Relaxed structures: CuPd(110) on Ca-ended CaTiO3(010) (orthorhombic perovskite structure)

The metal film is strained to fit the substrate, and the learned potential PET-MAD placed it. DFT then relaxed the substrate's upper half and the film's two nearest planes, with the rest of the film rigid.

The interface (24 Ca, 28 Cu, 72 O, 28 Pd and 24 Ti atoms), relaxed in r2SCAN+rVV10:
176
Lattice="5.3505 0 0 0 16.304 0 0 0 33.4599" pbc="T T F"
O 1.509 1.164 5.5
O 1.167 3.881 5.5
O 1.509 6.599 5.5
O 1.167 9.316 5.5
O 1.509 12.033 5.5
O 1.167 14.751 5.5
Ti 0.101 0.081 5.876
Ti 2.575 2.798 5.876
Ti 0.101 5.515 5.876
Ti 2.575 8.232 5.876
Ti 0.101 10.95 5.876
Ti 2.575 13.667 5.876
O 4.143 1.426 6.039
O 3.884 4.143 6.039
O 4.143 6.861 6.039
O 3.884 9.578 6.039
O 4.143 12.295 6.039
O 3.884 15.012 6.039
Ca 2.77 0.173 7.539
Ca 5.256 2.89 7.539
Ca 2.77 5.608 7.539
Ca 5.256 8.325 7.539
Ca 2.77 11.042 7.539
Ca 5.256 13.76 7.539
O 2.238 2.638 7.677
O 0.438 5.356 7.677
O 2.238 8.073 7.677
O 0.438 10.79 7.677
O 2.238 13.508 7.677
O 0.438 16.225 7.677
O 4.225 1.592 9.255
O 3.802 4.309 9.255
O 4.225 7.027 9.255
O 3.802 9.744 9.255
O 4.225 12.461 9.255
O 3.802 15.179 9.255
Ti 2.691 2.648 9.607
Ti 5.336 5.365 9.607
Ti 2.691 8.082 9.607
Ti 5.336 10.8 9.607
Ti 2.691 13.517 9.607
Ti 5.336 16.234 9.607
O 1.546 1.175 9.913
O 1.13 3.892 9.913
O 1.546 6.61 9.913
O 1.13 9.327 9.913
O 1.546 12.044 9.913
O 1.13 14.761 9.913
O 4.937 0.103 11.477
Ca 0.046 2.489 11.477
O 3.089 2.82 11.477
Ca 2.629 5.206 11.477
O 4.937 5.537 11.477
Ca 0.046 7.923 11.477
O 3.089 8.255 11.477
Ca 2.629 10.641 11.477
O 4.937 10.972 11.477
Ca 0.046 13.358 11.477
O 3.089 13.689 11.477
Ca 2.629 16.075 11.477
O 1.565 1.135 13.098
O 1.116 3.857 13.095
O 1.561 6.571 13.084
O 1.114 9.284 13.086
O 1.561 12.005 13.09
O 1.111 14.721 13.09
Ti 0.006 0.017 13.411
Ti 2.675 2.728 13.408
Ti 0.003 5.447 13.388
Ti 2.675 8.163 13.388
Ti 0.001 10.883 13.392
Ti 2.672 13.607 13.393
O 4.239 1.586 13.692
O 3.798 4.301 13.689
O 4.235 7.017 13.681
O 3.787 9.734 13.681
O 4.232 12.453 13.691
O 3.787 15.172 13.697
Ca 2.703 11.101 15.248
Ca 2.713 0.239 15.288
O 2.285 2.637 15.297
Ca 5.323 2.959 15.267
O 0.397 5.365 15.297
Ca 2.712 5.656 15.261
O 2.287 8.046 15.289
Ca 5.323 8.373 15.251
O 0.394 10.763 15.277
O 2.273 13.5 15.296
Ca 5.312 13.825 15.268
O 0.395 16.208 15.302
O 4.264 1.635 16.912
O 3.796 4.355 16.923
O 4.259 7.066 16.93
O 3.768 9.763 16.896
O 4.243 12.475 16.908
O 3.773 15.198 16.958
Ti 0.003 5.425 17.228
Ti 2.683 8.128 17.218
Ti 5.337 10.832 17.215
Ti 2.674 13.549 17.229
Ti 2.698 2.693 17.267
Ti 5.342 16.281 17.279
O 1.125 9.302 17.45
O 1.588 1.149 17.511
O 1.123 3.891 17.479
O 1.572 6.598 17.474
O 1.541 12.016 17.457
O 1.109 14.734 17.524
Ca 5.329 2.517 18.907
Ca 2.711 5.236 18.921
Ca 5.333 7.978 18.923
Ca 2.695 10.654 18.894
Ca 5.319 13.309 18.941
Ca 2.698 16.025 18.969
O 4.961 0.176 19.113
O 3.07 2.907 19.109
O 5.004 5.613 19.146
O 3.039 8.282 19.141
O 4.976 10.915 19.085
O 3.033 13.597 19.113
Cu 4.926 5.673 21.141
Cu 3.119 8.244 21.16
Pd 4.613 10.541 21.335
Pd 2.992 12.876 21.294
Pd 5.275 1.102 21.45
Pd 3.663 3.423 21.395
Cu 2.584 1.154 21.616
Cu 1.069 3.451 21.572
Pd 2.134 5.802 21.61
Cu 1.862 10.517 21.643
Pd 1.439 15.13 21.55
Cu 4.156 15.142 21.609
Pd 0.53 8.084 21.67
Cu 0.389 12.82 21.689
Pd 3.87 6.807 23.417
Pd 5.25 4.46 23.545
Cu 3.364 11.412 23.502
Cu 4.117 2.103 23.585
Cu 2.646 4.396 23.639
Pd 2.253 9.038 23.61
Cu 4.839 9.177 23.619
Cu 1.88 13.677 23.608
Cu 0.284 16.059 23.641
Pd 1.393 2.075 23.663
Cu 1.163 6.737 23.724
Pd 0.67 11.376 23.7
Pd 4.485 13.709 23.667
Pd 2.959 16.047 23.675
Cu 1.841 0.669 25.758
Pd 4.517 0.669 25.758
Cu 0.313 2.998 25.758
Pd 2.988 2.998 25.758
Pd 1.459 5.327 25.758
Cu 4.135 5.327 25.758
Cu 2.606 7.657 25.758
Pd 5.281 7.657 25.758
Cu 1.077 9.986 25.758
Pd 3.752 9.986 25.758
Pd 2.224 12.315 25.758
Cu 4.899 12.315 25.758
Pd 0.695 14.644 25.758
Cu 3.37 14.644 25.758
Pd 1.077 1.834 27.855
Cu 3.752 1.834 27.855
Cu 2.224 4.163 27.855
Pd 4.899 4.163 27.855
Cu 0.695 6.492 27.855
Pd 3.37 6.492 27.855
Pd 1.841 8.821 27.855
Cu 4.517 8.821 27.855
Pd 0.313 11.15 27.855
Cu 2.988 11.15 27.855
Cu 1.459 13.479 27.855
Pd 4.134 13.479 27.855
Pd 2.606 15.809 27.855
Cu 5.281 15.809 27.855

The strained film alone (28 Cu and 28 Pd atoms), relaxed in r2SCAN+rVV10:
56
Lattice="5.3505 0 0 0 16.304 0 0 0 33.4599" pbc="T T F"
Cu 2.637 1.192 21.532
Pd 5.287 1.193 21.493
Cu 1.104 3.528 21.533
Pd 3.758 3.52 21.495
Cu 4.936 5.845 21.534
Pd 2.233 5.851 21.485
Pd 0.69 8.172 21.488
Cu 3.389 8.19 21.536
Cu 1.873 10.508 21.532
Pd 4.52 10.505 21.494
Cu 0.335 12.842 21.531
Pd 2.988 12.833 21.496
Pd 1.464 15.166 21.49
Cu 4.162 15.168 21.534
Pd 1.452 2.082 23.635
Cu 4.13 2.082 23.609
Cu 2.595 4.417 23.607
Pd 5.268 4.407 23.638
Cu 1.071 6.739 23.606
Pd 3.74 6.739 23.639
Pd 2.207 9.065 23.636
Cu 4.894 9.071 23.609
Pd 0.685 11.398 23.635
Cu 3.363 11.398 23.61
Cu 1.83 13.732 23.608
Pd 4.504 13.726 23.638
Cu 0.306 16.06 23.607
Pd 2.975 16.054 23.637
Cu 1.841 0.669 25.758
Pd 4.517 0.669 25.758
Cu 0.313 2.998 25.758
Pd 2.988 2.998 25.758
Pd 1.459 5.327 25.758
Cu 4.135 5.327 25.758
Cu 2.606 7.657 25.758
Pd 5.281 7.657 25.758
Cu 1.077 9.986 25.758
Pd 3.752 9.986 25.758
Pd 2.224 12.315 25.758
Cu 4.899 12.315 25.758
Pd 0.695 14.644 25.758
Cu 3.37 14.644 25.758
Pd 1.077 1.834 27.855
Cu 3.752 1.834 27.855
Cu 2.224 4.163 27.855
Pd 4.899 4.163 27.855
Cu 0.695 6.492 27.855
Pd 3.37 6.492 27.855
Pd 1.841 8.821 27.855
Cu 4.517 8.821 27.855
Pd 0.313 11.15 27.855
Cu 2.988 11.15 27.855
Cu 1.459 13.479 27.855
Pd 4.134 13.479 27.855
Pd 2.606 15.809 27.855
Cu 5.281 15.809 27.855

The substrate's slab alone (24 Ca, 72 O and 24 Ti atoms), relaxed in r2SCAN+rVV10:
120
Lattice="5.3505 0 0 0 16.304 0 0 0 33.4599" pbc="T T F"
O 1.509 1.164 5.5
O 1.167 3.881 5.5
O 1.509 6.599 5.5
O 1.167 9.316 5.5
O 1.509 12.033 5.5
O 1.167 14.751 5.5
Ti 0.101 0.081 5.876
Ti 2.575 2.798 5.876
Ti 0.101 5.515 5.876
Ti 2.575 8.232 5.876
Ti 0.101 10.95 5.876
Ti 2.575 13.667 5.876
O 4.143 1.426 6.039
O 3.884 4.143 6.039
O 4.143 6.861 6.039
O 3.884 9.578 6.039
O 4.143 12.295 6.039
O 3.884 15.012 6.039
Ca 2.77 0.173 7.539
Ca 5.256 2.89 7.539
Ca 2.77 5.608 7.539
Ca 5.256 8.325 7.539
Ca 2.77 11.042 7.539
Ca 5.256 13.76 7.539
O 2.238 2.638 7.677
O 0.438 5.356 7.677
O 2.238 8.073 7.677
O 0.438 10.79 7.677
O 2.238 13.508 7.677
O 0.438 16.225 7.677
O 4.225 1.592 9.255
O 3.802 4.309 9.255
O 4.225 7.027 9.255
O 3.802 9.744 9.255
O 4.225 12.461 9.255
O 3.802 15.179 9.255
Ti 2.691 2.648 9.607
Ti 5.336 5.365 9.607
Ti 2.691 8.082 9.607
Ti 5.336 10.8 9.607
Ti 2.691 13.517 9.607
Ti 5.336 16.234 9.607
O 1.546 1.175 9.913
O 1.13 3.892 9.913
O 1.546 6.61 9.913
O 1.13 9.327 9.913
O 1.546 12.044 9.913
O 1.13 14.761 9.913
O 4.937 0.103 11.477
Ca 0.046 2.489 11.477
O 3.089 2.82 11.477
Ca 2.629 5.206 11.477
O 4.937 5.537 11.477
Ca 0.046 7.923 11.477
O 3.089 8.255 11.477
Ca 2.629 10.641 11.477
O 4.937 10.972 11.477
Ca 0.046 13.358 11.477
O 3.089 13.689 11.477
Ca 2.629 16.075 11.477
O 1.558 1.139 13.072
O 1.117 3.856 13.072
O 1.558 6.573 13.072
O 1.117 9.291 13.072
O 1.558 12.008 13.072
O 1.117 14.725 13.072
Ti 0.005 0.015 13.393
Ti 2.67 2.733 13.394
Ti 0.005 5.45 13.393
Ti 2.67 8.168 13.394
Ti 0.005 10.885 13.393
Ti 2.67 13.602 13.394
O 4.232 1.578 13.683
O 3.794 4.295 13.683
O 4.232 7.013 13.683
O 3.794 9.73 13.683
O 4.232 12.447 13.683
O 3.794 15.165 13.683
Ca 2.71 0.229 15.25
Ca 5.316 2.947 15.249
Ca 2.71 5.664 15.25
Ca 5.316 8.381 15.249
Ca 2.71 11.098 15.25
Ca 5.316 13.816 15.249
O 2.278 2.621 15.281
O 0.398 5.338 15.281
O 2.278 8.056 15.281
O 0.398 10.773 15.281
O 2.278 13.49 15.281
O 0.398 16.207 15.281
O 4.271 1.634 16.924
O 3.757 4.351 16.924
O 4.271 7.069 16.924
O 3.757 9.786 16.924
O 4.271 12.503 16.924
O 3.757 15.22 16.924
Ti 2.675 2.663 17.243
Ti 0.002 5.38 17.243
Ti 2.675 8.098 17.243
Ti 0.002 10.815 17.243
Ti 2.675 13.532 17.243
Ti 0.002 16.25 17.243
O 1.599 1.104 17.474
O 1.079 3.821 17.474
O 1.599 6.538 17.474
O 1.079 9.256 17.474
O 1.599 11.973 17.474
O 1.079 14.691 17.474
Ca 5.267 2.448 18.904
Ca 2.761 5.166 18.904
Ca 5.267 7.883 18.904
Ca 2.761 10.6 18.904
Ca 5.267 13.317 18.904
Ca 2.761 16.035 18.904
O 5.005 0.133 19.094
O 3.022 2.85 19.094
O 5.005 5.568 19.094
O 3.022 8.285 19.094
O 5.005 11.002 19.094
O 3.022 13.719 19.094

The strained film alone (28 Cu and 28 Pd atoms), relaxed in r2SCAN+rVV10:
56
Lattice="5.3505 0 0 0 16.304 0 0 0 33.4599" pbc="T T F"
Cu 2.059 2.072 21.203
Pd 4.734 2.072 21.235
Cu 0.53 4.401 21.203
Pd 3.205 4.401 21.235
Pd 1.676 6.731 21.235
Cu 4.352 6.731 21.203
Pd 0.148 9.06 21.235
Cu 2.823 9.06 21.203
Cu 1.295 11.389 21.203
Pd 3.97 11.389 21.235
Pd 2.441 13.718 21.235
Cu 5.116 13.718 21.203
Pd 0.912 16.047 21.235
Cu 3.588 16.047 21.203
Cu 0.148 0.907 23.358
Pd 2.823 0.907 23.364
Pd 1.294 3.236 23.364
Cu 3.97 3.237 23.358
Cu 2.441 5.566 23.358
Pd 5.116 5.565 23.364
Cu 0.912 7.895 23.358
Pd 3.587 7.894 23.364
Pd 2.058 10.224 23.364
Cu 4.734 10.224 23.358
Pd 0.53 12.553 23.364
Cu 3.205 12.553 23.358
Cu 1.677 14.882 23.358
Pd 4.351 14.882 23.364
Cu 2.058 2.071 25.514
Pd 4.734 2.071 25.514
Cu 0.53 4.4 25.514
Pd 3.205 4.4 25.514
Pd 1.676 6.73 25.514
Cu 4.351 6.73 25.514
Pd 0.148 9.059 25.514
Cu 2.823 9.059 25.514
Cu 1.294 11.388 25.514
Pd 3.969 11.388 25.514
Pd 2.441 13.717 25.514
Cu 5.116 13.717 25.514
Pd 0.912 16.046 25.514
Cu 3.587 16.046 25.514
Cu 0.148 0.907 27.612
Pd 2.823 0.907 27.611
Pd 1.294 3.236 27.611
Cu 3.969 3.236 27.612
Cu 2.441 5.565 27.612
Pd 5.116 5.565 27.611
Cu 0.912 7.894 27.612
Pd 3.587 7.894 27.611
Pd 2.058 10.223 27.611
Cu 4.734 10.223 27.612
Pd 0.53 12.552 27.611
Cu 3.205 12.552 27.612
Cu 1.676 14.882 27.612
Pd 4.351 14.882 27.611
